Relaxed structures from a DFT study of CH4 adsorbed on N-terminated ε-TaN(10-11)

They can include metastable forms and reference structures, such as a clean host or a free molecule. Learned potentials proposed many of the starting structures, and made any amorphous part.

A slab (CH4N48Ta48), relaxed in rev-vdW-DF2 with the first 56 atoms held:
101
Lattice="10.7408 0 0 0 10.4199 0 0 0 25" pbc="T T F"
N 3.712 1.023 6
N 9.083 3.628 6
N 3.712 6.233 6
N 9.083 8.838 6
Ta 5.541 0 6.553
Ta 0.17 2.605 6.553
Ta 5.541 5.21 6.553
Ta 0.17 7.815 6.553
Ta 2.224 0 6.961
N 7.594 0.559 6.961
Ta 7.594 2.605 6.961
N 2.224 3.164 6.961
Ta 2.224 5.21 6.961
N 7.594 5.769 6.961
Ta 7.594 7.815 6.961
N 2.224 8.374 6.961
Ta 9.648 0 7.369
Ta 4.277 2.605 7.369
Ta 9.648 5.21 7.369
Ta 4.277 7.815 7.369
N 0.735 1.023 7.922
N 6.106 3.628 7.922
N 0.735 6.233 7.922
N 6.106 8.838 7.922
N 5.292 1.023 8.447
N 10.662 3.628 8.447
N 5.292 6.233 8.447
N 10.662 8.838 8.447
Ta 7.12 0 9
Ta 1.75 2.605 9
Ta 7.12 5.21 9
Ta 1.75 7.815 9
Ta 3.803 0 9.408
N 9.174 0.559 9.408
Ta 9.174 2.605 9.408
N 3.803 3.164 9.408
Ta 3.803 5.21 9.408
N 9.174 5.769 9.408
Ta 9.174 7.815 9.408
N 3.803 8.374 9.408
Ta 0.486 0 9.816
Ta 5.857 2.605 9.816
Ta 0.486 5.21 9.816
Ta 5.857 7.815 9.816
N 2.315 1.023 10.369
N 7.685 3.628 10.369
N 2.315 6.233 10.369
N 7.685 8.838 10.369
N 6.872 1.023 10.894
N 1.501 3.628 10.894
N 6.872 6.233 10.894
N 1.501 8.838 10.894
Ta 8.7 0 11.447
Ta 3.33 2.605 11.447
Ta 8.7 5.21 11.447
Ta 3.33 7.815 11.447
Ta 0.018 2.591 11.85
Ta 5.388 10.407 11.849
N 0.011 0.552 11.857
N 5.379 3.155 11.855
Ta 5.391 5.195 11.852
N 0.006 5.762 11.857
Ta 0.017 7.802 11.852
N 5.383 8.367 11.859
Ta 7.436 2.6 12.265
Ta 2.064 5.207 12.268
Ta 7.443 7.816 12.27
Ta 2.067 10.418 12.266
N 3.903 1.022 12.793
N 9.272 3.626 12.794
N 3.904 6.231 12.796
N 9.277 8.841 12.797
N 8.412 1.001 13.334
N 3.04 3.606 13.338
N 3.043 8.815 13.336
N 8.411 6.212 13.353
Ta 10.354 0.018 13.932
Ta 4.975 2.626 13.933
Ta 10.346 5.234 13.934
Ta 4.984 7.841 13.934
Ta 6.859 0.006 14.264
N 1.635 0.596 14.318
Ta 1.489 2.605 14.27
N 7.003 3.185 14.321
Ta 6.855 5.193 14.255
N 1.634 5.799 14.324
Ta 1.494 7.809 14.265
N 6.997 8.419 14.305
Ta 3.731 0.032 14.594
Ta 9.1 2.635 14.592
Ta 3.734 5.24 14.593
Ta 9.095 7.845 14.63
N 0.021 8.804 15.147
N 5.37 0.986 15.159
N -0.001 3.591 15.16
N 5.379 6.192 15.155
H 8.887 6.84 16.617
H 8.464 8.682 16.783
C 8.424 7.667 17.224
H 7.38 7.4 17.414
H 9.022 7.699 18.142

A slab (CH4N48Ta48), relaxed in rev-vdW-DF2 with the first 56 atoms held:
101
Lattice="10.7408 0 0 0 10.4199 0 0 0 25" pbc="T T F"
N 3.712 1.023 6
N 9.083 3.628 6
N 3.712 6.233 6
N 9.083 8.838 6
Ta 5.541 0 6.553
Ta 0.17 2.605 6.553
Ta 5.541 5.21 6.553
Ta 0.17 7.815 6.553
Ta 2.224 0 6.961
N 7.594 0.559 6.961
Ta 7.594 2.605 6.961
N 2.224 3.164 6.961
Ta 2.224 5.21 6.961
N 7.594 5.769 6.961
Ta 7.594 7.815 6.961
N 2.224 8.374 6.961
Ta 9.648 0 7.369
Ta 4.277 2.605 7.369
Ta 9.648 5.21 7.369
Ta 4.277 7.815 7.369
N 0.735 1.023 7.922
N 6.106 3.628 7.922
N 0.735 6.233 7.922
N 6.106 8.838 7.922
N 5.292 1.023 8.447
N 10.662 3.628 8.447
N 5.292 6.233 8.447
N 10.662 8.838 8.447
Ta 7.12 0 9
Ta 1.75 2.605 9
Ta 7.12 5.21 9
Ta 1.75 7.815 9
Ta 3.803 0 9.408
N 9.174 0.559 9.408
Ta 9.174 2.605 9.408
N 3.803 3.164 9.408
Ta 3.803 5.21 9.408
N 9.174 5.769 9.408
Ta 9.174 7.815 9.408
N 3.803 8.374 9.408
Ta 0.486 0 9.816
Ta 5.857 2.605 9.816
Ta 0.486 5.21 9.816
Ta 5.857 7.815 9.816
N 2.315 1.023 10.369
N 7.685 3.628 10.369
N 2.315 6.233 10.369
N 7.685 8.838 10.369
N 6.872 1.023 10.894
N 1.501 3.628 10.894
N 6.872 6.233 10.894
N 1.501 8.838 10.894
Ta 8.7 0 11.447
Ta 3.33 2.605 11.447
Ta 8.7 5.21 11.447
Ta 3.33 7.815 11.447
Ta 5.388 5.197 11.849
Ta 0.018 7.801 11.85
N 0.006 0.552 11.857
Ta 0.017 2.592 11.852
N 5.383 3.158 11.859
N 0.011 5.762 11.857
N 5.379 8.365 11.855
Ta 5.391 10.405 11.852
Ta 7.443 2.606 12.27
Ta 2.067 5.208 12.266
Ta 7.436 7.81 12.265
Ta 2.064 10.417 12.268
N 3.904 1.022 12.796
N 9.277 3.631 12.797
N 3.903 6.232 12.793
N 9.273 8.836 12.794
N 3.043 3.605 13.336
N 8.412 6.211 13.334
N 3.04 8.816 13.338
N 8.411 1.002 13.353
Ta 10.347 0.024 13.934
Ta 4.984 2.632 13.934
Ta 10.354 5.228 13.932
Ta 4.975 7.836 13.933
N 1.634 0.589 14.324
Ta 1.494 2.599 14.265
N 6.997 3.209 14.305
Ta 6.859 5.216 14.264
N 1.635 5.806 14.318
Ta 1.489 7.815 14.27
N 7.003 8.395 14.321
Ta 6.855 10.403 14.256
Ta 3.734 0.03 14.593
Ta 9.094 2.636 14.631
Ta 3.731 5.242 14.594
Ta 9.101 7.845 14.592
N 0.021 3.595 15.147
N 5.379 0.982 15.155
N 5.37 6.196 15.159
N -0.001 8.801 15.16
H 8.88 1.634 16.619
H 8.47 3.479 16.781
C 8.423 2.466 17.224
H 7.377 2.205 17.415
H 9.021 2.495 18.142

A slab (CH4N48Ta48), relaxed in rev-vdW-DF2 with the first 56 atoms held:
101
Lattice="10.7408 0 0 0 10.4199 0 0 0 25" pbc="T T F"
N 3.712 1.023 6
N 9.083 3.628 6
N 3.712 6.233 6
N 9.083 8.838 6
Ta 5.541 0 6.553
Ta 0.17 2.605 6.553
Ta 5.541 5.21 6.553
Ta 0.17 7.815 6.553
Ta 2.224 0 6.961
N 7.594 0.559 6.961
Ta 7.594 2.605 6.961
N 2.224 3.164 6.961
Ta 2.224 5.21 6.961
N 7.594 5.769 6.961
Ta 7.594 7.815 6.961
N 2.224 8.374 6.961
Ta 9.648 0 7.369
Ta 4.277 2.605 7.369
Ta 9.648 5.21 7.369
Ta 4.277 7.815 7.369
N 0.735 1.023 7.922
N 6.106 3.628 7.922
N 0.735 6.233 7.922
N 6.106 8.838 7.922
N 5.292 1.023 8.447
N 10.662 3.628 8.447
N 5.292 6.233 8.447
N 10.662 8.838 8.447
Ta 7.12 0 9
Ta 1.75 2.605 9
Ta 7.12 5.21 9
Ta 1.75 7.815 9
Ta 3.803 0 9.408
N 9.174 0.559 9.408
Ta 9.174 2.605 9.408
N 3.803 3.164 9.408
Ta 3.803 5.21 9.408
N 9.174 5.769 9.408
Ta 9.174 7.815 9.408
N 3.803 8.374 9.408
Ta 0.486 0 9.816
Ta 5.857 2.605 9.816
Ta 0.486 5.21 9.816
Ta 5.857 7.815 9.816
N 2.315 1.023 10.369
N 7.685 3.628 10.369
N 2.315 6.233 10.369
N 7.685 8.838 10.369
N 6.872 1.023 10.894
N 1.501 3.628 10.894
N 6.872 6.233 10.894
N 1.501 8.838 10.894
Ta 8.7 0 11.447
Ta 3.33 2.605 11.447
Ta 8.7 5.21 11.447
Ta 3.33 7.815 11.447
Ta 5.388 5.197 11.849
Ta 0.018 7.801 11.85
N 0.006 0.552 11.857
Ta 0.017 2.592 11.852
N 5.383 3.157 11.859
N 0.011 5.762 11.857
N 5.379 8.365 11.855
Ta 5.391 10.405 11.852
Ta 7.443 2.606 12.271
Ta 2.067 5.208 12.266
Ta 7.436 7.81 12.265
Ta 2.064 10.417 12.268
N 3.904 1.022 12.796
N 9.277 3.631 12.797
N 3.903 6.232 12.793
N 9.273 8.836 12.794
N 3.043 3.605 13.336
N 8.412 6.211 13.334
N 3.04 8.816 13.338
N 8.411 1.002 13.353
Ta 10.347 0.024 13.934
Ta 4.984 2.632 13.934
Ta 10.355 5.228 13.932
Ta 4.976 7.836 13.933
N 1.634 0.589 14.324
Ta 1.494 2.599 14.264
N 6.997 3.209 14.306
Ta 6.859 5.216 14.264
N 1.635 5.806 14.318
Ta 1.489 7.815 14.27
N 7.003 8.395 14.321
Ta 6.855 10.404 14.256
Ta 3.734 0.03 14.593
Ta 9.095 2.636 14.63
Ta 3.731 5.242 14.594
Ta 9.101 7.845 14.592
N 0.022 3.595 15.147
N 5.379 0.982 15.155
N 5.37 6.196 15.159
N -0.001 8.801 15.16
H 8.894 1.637 16.623
H 8.467 3.48 16.78
C 8.436 2.468 17.229
H 7.395 2.199 17.433
H 9.044 2.509 18.14

A slab (CH4N48Ta48), relaxed in rev-vdW-DF2 with the first 56 atoms held:
101
Lattice="10.7408 0 0 0 10.4199 0 0 0 25" pbc="T T F"
N 3.712 1.023 6
N 9.083 3.628 6
N 3.712 6.233 6
N 9.083 8.838 6
Ta 5.541 0 6.553
Ta 0.17 2.605 6.553
Ta 5.541 5.21 6.553
Ta 0.17 7.815 6.553
Ta 2.224 0 6.961
N 7.594 0.559 6.961
Ta 7.594 2.605 6.961
N 2.224 3.164 6.961
Ta 2.224 5.21 6.961
N 7.594 5.769 6.961
Ta 7.594 7.815 6.961
N 2.224 8.374 6.961
Ta 9.648 0 7.369
Ta 4.277 2.605 7.369
Ta 9.648 5.21 7.369
Ta 4.277 7.815 7.369
N 0.735 1.023 7.922
N 6.106 3.628 7.922
N 0.735 6.233 7.922
N 6.106 8.838 7.922
N 5.292 1.023 8.447
N 10.662 3.628 8.447
N 5.292 6.233 8.447
N 10.662 8.838 8.447
Ta 7.12 0 9
Ta 1.75 2.605 9
Ta 7.12 5.21 9
Ta 1.75 7.815 9
Ta 3.803 0 9.408
N 9.174 0.559 9.408
Ta 9.174 2.605 9.408
N 3.803 3.164 9.408
Ta 3.803 5.21 9.408
N 9.174 5.769 9.408
Ta 9.174 7.815 9.408
N 3.803 8.374 9.408
Ta 0.486 0 9.816
Ta 5.857 2.605 9.816
Ta 0.486 5.21 9.816
Ta 5.857 7.815 9.816
N 2.315 1.023 10.369
N 7.685 3.628 10.369
N 2.315 6.233 10.369
N 7.685 8.838 10.369
N 6.872 1.023 10.894
N 1.501 3.628 10.894
N 6.872 6.233 10.894
N 1.501 8.838 10.894
Ta 8.7 0 11.447
Ta 3.33 2.605 11.447
Ta 8.7 5.21 11.447
Ta 3.33 7.815 11.447
Ta 0.018 2.592 11.85
Ta 5.388 10.407 11.849
N 0.011 0.552 11.856
N 5.379 3.155 11.855
Ta 5.391 5.195 11.852
N 0.006 5.762 11.857
Ta 0.017 7.802 11.853
N 5.383 8.367 11.859
Ta 7.436 2.6 12.265
Ta 2.064 5.207 12.268
Ta 7.443 7.816 12.271
Ta 2.067 10.418 12.265
N 3.903 1.022 12.793
N 9.272 3.626 12.794
N 3.904 6.231 12.796
N 9.277 8.841 12.797
N 8.412 1.001 13.334
N 3.04 3.606 13.338
N 3.043 8.815 13.336
N 8.411 6.212 13.353
Ta 10.355 0.018 13.931
Ta 4.975 2.626 13.933
Ta 10.346 5.234 13.934
Ta 4.984 7.842 13.934
Ta 6.859 0.006 14.264
N 1.635 0.596 14.318
Ta 1.489 2.605 14.27
N 7.003 3.185 14.321
Ta 6.855 5.193 14.256
N 1.634 5.799 14.324
Ta 1.494 7.809 14.265
N 6.997 8.42 14.306
Ta 3.731 0.032 14.594
Ta 9.101 2.635 14.592
Ta 3.734 5.24 14.593
Ta 9.095 7.846 14.63
N 0.022 8.805 15.147
N 5.37 0.986 15.159
N -0.001 3.591 15.16
N 5.379 6.192 15.155
H 8.881 6.842 16.618
H 8.478 8.689 16.785
C 8.426 7.674 17.225
H 7.379 7.418 17.415
H 9.024 7.699 18.143
